Relaxed structures: amorphous C95B5 at 3.056 g/cm³

A learned potential made each cell by melting and quenching, and DFT then relaxed it at 0 K.

A cell of the glass, at a fixed density (B4C93), relaxed in r2SCAN+rVV10:
97
Lattice="8.5747 0 0 0 8.5747 0 0 0 8.5747" pbc="T T T"
C 5.272 7.469 0.003
C 3.664 4.405 0.05
C 5.637 2.028 0.217
C 1.692 5.822 0.181
C 2.73 8.179 0.172
C 1.597 2.185 0.361
C 1.181 3.499 0.436
C 6.525 5.281 0.431
C 7.974 5.053 0.683
C 7.419 0.482 0.777
C 4.389 1.297 0.81
C 8.462 3.697 0.821
C 6.291 6.763 0.841
C 7.726 7.601 0.78
B 4.172 8.152 0.882
C 4.201 4.776 1.196
C 1.746 8.448 1.189
C 1.118 1.225 1.354
C 5.681 4.485 1.433
C 6.136 2.903 1.511
C 8.117 1.34 1.745
C 2.001 5.998 1.696
C 7.675 2.844 1.793
C 4.062 1.868 2.011
C 8.324 5.595 2.134
C 3.459 5.686 2.103
C 8.461 7.141 2.052
C 1.438 7.371 2.086
C 4.251 7.08 2.234
C 5.717 6.738 2.3
C 1.118 5.157 2.486
C 5.339 2.202 2.633
C 1.71 1.548 2.661
C 5.946 5.234 2.73
C 3.004 1.705 2.924
C 8.073 0.789 3.191
C 7.35 5.064 3.183
C 6.314 7.768 3.245
C 7.811 7.837 3.216
C 7.71 3.605 3.341
C 5.73 0.734 3.409
C 3.625 5.043 3.468
C 3.734 7.644 3.526
B 2.126 7.602 3.573
C 1.417 4.629 3.684
C 4.987 4.602 3.701
C 0.793 1.213 3.756
C 5.283 3.064 3.919
C 4.404 0.333 4.02
C 6.922 1.346 4.168
C 0.393 3.76 4.243
C 3.464 1.403 4.326
C 6.766 2.878 4.336
C 2.646 4.931 4.41
C 1.498 0.097 4.516
C 8.209 7.14 4.525
C 7.583 5.671 4.642
C 0.71 2.388 4.671
C 5.981 7.375 4.723
C 4.219 2.502 4.836
C 1.051 7.293 4.779
C 4.537 7.696 4.845
B 5.192 4.969 5.135
C 2.44 0.866 5.347
C 6.253 6.007 5.283
C 7.498 0.863 5.423
C 8.333 4.536 5.451
C 7.308 7.999 5.57
C 8.377 1.939 5.923
B 1.472 1.986 5.895
C 3.715 3.078 5.903
C 7.46 3.297 5.859
C 2.955 5.093 5.99
C 1.339 6.711 6.097
C 4.252 4.391 6.199
C 3.889 7.54 6.205
C 3.123 0.193 6.434
C 2.796 6.513 6.485
C 0.661 5.154 6.583
C 2.406 2.892 6.678
C 6.206 6.303 6.742
C 1.962 4.342 6.871
C 6.622 3.637 7.01
C 7.186 7.458 7.007
C 5.071 7.294 7.129
C 1.058 7.498 7.309
C 4.723 4.229 7.614
C 6.146 5.016 7.563
C 6.097 8.35 7.589
C 2.803 0.623 7.688
C 5.581 3.022 7.693
C 2.375 1.947 7.866
C 2.256 6.937 7.975
C 8.331 7.2 7.966
C 0.225 5.735 8.168
C 2.186 4.509 8.342
C 6.505 0.891 8.457

A cell of the glass, at a fixed density (B6C95), relaxed in r2SCAN+rVV10:
101
Lattice="8.6857 0 0 0 8.6857 0 0 0 8.6857" pbc="T T T"
C 3.79 5.811 0.141
C 0.863 7.481 0.121
C 4.937 1.918 0.226
C 5.505 4.198 0.24
C 8.574 1.834 0.349
C 5.824 7.91 0.384
C 3.071 3.428 0.504
C 6.172 6.524 0.515
C 3.355 7.18 0.503
B 6.981 3.875 0.567
C 5.169 5.568 0.604
C 4.1 0.77 0.748
B 2.52 1.04 0.675
C 8.047 0.467 0.831
C 2.836 4.808 0.844
C 4.648 3.197 0.968
C 7.554 6.309 0.995
C 0.794 8.505 1.015
C 2.262 2.418 1.348
C 0.734 2.636 1.364
C 7.845 4.826 1.422
C 0.551 4.18 1.801
C 5.832 8.244 1.942
C 1.92 4.976 2.006
C 3.22 7.047 2.028
C 7.329 0.021 2.087
C 4.608 0.408 2.179
B 4.581 6.014 2.255
C 7.855 7.212 2.31
B 0.721 7.384 2.538
C 4.86 3.415 2.643
C 1.976 6.377 2.647
C 0.263 2.133 2.765
C 2.665 2.633 2.877
C 6.295 3.209 2.92
C 7.332 4.273 2.947
C 5.56 7.046 2.919
C 3.525 8.242 2.898
C 7.753 1.129 3.132
C 2.703 4.193 3.109
C 4.215 4.693 3.059
C 6.469 1.906 3.237
C 0.037 3.64 3.161
C 5.124 1.208 3.401
C 1.544 1.797 3.52
C 4.105 2.366 3.522
C 6.94 6.812 3.531
C 2.19 0.338 3.722
C 4.522 7.595 3.921
C 0.863 8.158 3.912
C 7.099 5.322 4.129
C 8.195 0.296 4.339
C 2.289 6.186 4.343
C 2.201 4.629 4.508
C 4.473 5.08 4.536
C 5.271 0.069 4.567
B 0.713 3.957 4.602
C 6.963 8.024 4.672
C 3.844 6.478 4.793
C 1.098 2.207 4.966
C 3.755 2.684 5.042
C 5.881 5.191 5.048
C 2.764 0.48 5.149
C 1.209 7.167 5.088
C 8.252 5.039 5.175
C 3.553 4.149 5.322
C 0.054 1.103 5.442
C 2.45 1.938 5.543
C 4.344 0.444 5.754
C 8.594 6.415 5.773
C 1.98 8.173 5.934
C 7.178 7.289 6
C 5.894 6.267 6.162
C 4.344 1.828 6.304
C 4.37 6.667 6.356
C 6.182 4.793 6.498
C 7.632 4.593 6.623
C 8.594 0.641 6.739
C 3.824 4.269 6.876
C 2.94 1.992 6.965
B 4.102 8.108 6.983
C 0.559 2.887 7.219
C 8.623 5.798 7.191
C 7.956 3.338 7.285
C 1.528 3.812 7.293
C 3.635 5.665 7.277
C 7.65 8.144 7.254
C 2.384 8.331 7.259
C 5.275 2.309 7.373
C 5.268 3.895 7.354
C 1.23 5.154 7.356
C 2.25 6.01 7.47
C 2.881 3.352 7.601
C 0.677 1.495 7.715
C 2.167 1.028 7.832
C 6.289 1.621 8.245
C 8.348 6.879 8.232
C 2.132 7.238 8.227
C 6.877 0.149 8.394
C 7.4 2.609 8.495
C 4.406 8.19 8.632

A cell of the glass, at a fixed density (B4C94), relaxed in r2SCAN+rVV10:
98
Lattice="8.6042 0 0 0 8.6042 0 0 0 8.6042" pbc="T T T"
C 5.729 3.591 0.01
C 0.604 4.056 0.005
C 1.508 8.473 0.036
C 0.463 0.972 0.098
C 0.408 5.379 0.119
C 2.886 0.42 0.165
C 7.089 2.814 0.243
C 3.846 7.707 0.185
C 5.31 4.984 0.298
C 1.9 3.383 0.399
C 6.294 7.275 0.633
C 5.174 8.306 0.589
C 3.023 4.281 0.673
C 1.4 6.099 0.783
C 4.463 3.922 0.935
C 2.686 5.585 0.983
C 1.339 7.505 1.223
C 5.9 5.95 1.305
C 3.558 6.775 1.395
C 2.844 1.24 1.474
C 0.373 1.658 1.541
C 7.688 2.463 1.568
C 1.817 2.398 1.656
C 7.365 7.439 1.769
C 7.258 5.998 2.104
C 0.202 7.796 2.133
B 5.127 0.188 2.224
C 4.769 6.313 2.238
C 2.558 7.53 2.221
C 4.622 3.79 2.421
C 3.964 1.242 2.513
C 2.711 0.359 2.668
C 0.263 0.604 2.709
C 6.889 2.617 2.716
C 6.027 3.737 2.843
C 6.505 8.221 2.777
C 4.208 5.128 3.039
C 8.123 5.64 3.116
C 3.872 2.652 3.163
C 2.298 2.939 3.188
C 5.294 7.368 3.217
C 2.73 5.276 3.251
C 2.109 6.602 3.335
C 0.496 6.782 3.293
C 7.52 0.571 3.56
C 1.608 0.671 3.628
C 6.79 1.807 3.818
C 6.326 4.548 3.839
C 2.081 4.262 3.862
C 1.806 2.026 4.248
C 7.714 4.81 4.335
C 5.052 5.188 4.329
C 4.34 2.697 4.645
C 5.163 6.679 4.627
C 0.274 7.53 4.606
C 2.485 7.071 4.726
C 7.768 8.427 4.722
C 1.551 8.273 4.755
C 5.747 1.97 5.02
C 0.575 2.377 5.101
C 3.942 7.441 5.108
C 3.036 2.234 5.345
C 0.047 3.785 5.289
C 1.595 4.481 5.336
C 4.862 4.057 5.356
C 7.589 5.835 5.455
C 5.508 0.618 5.629
C 6.307 6.77 5.587
C 4.186 0.102 5.667
C 1.734 6.01 5.735
C 0.27 6.582 5.689
B 6.741 8.308 5.841
C 6.108 3.166 6.045
B 1.632 0.323 6.133
C 3.081 0.976 6.172
C 0.641 1.525 6.185
B 2.628 3.51 6.351
C 7.604 3.735 6.517
C 4.16 4.197 6.724
C 7.308 5.179 6.776
C 6.021 6.07 6.954
C 2.391 6.662 7.028
C 0.116 7.197 7.026
C 5.141 3.106 7.304
C 1.44 7.787 7.306
C 7.523 8.086 7.262
C 4.684 5.544 7.497
C 0.624 2.037 7.558
C 3.645 6.683 7.587
C 3.179 1.441 7.664
C 2.11 2.617 7.672
C 4.582 1.804 7.803
C 8.248 3.182 7.841
C 8.069 6.021 7.824
C 6.828 6.919 7.958
C 7.761 0.537 8.241
C 5.434 0.95 8.432
C 6.758 1.381 8.547
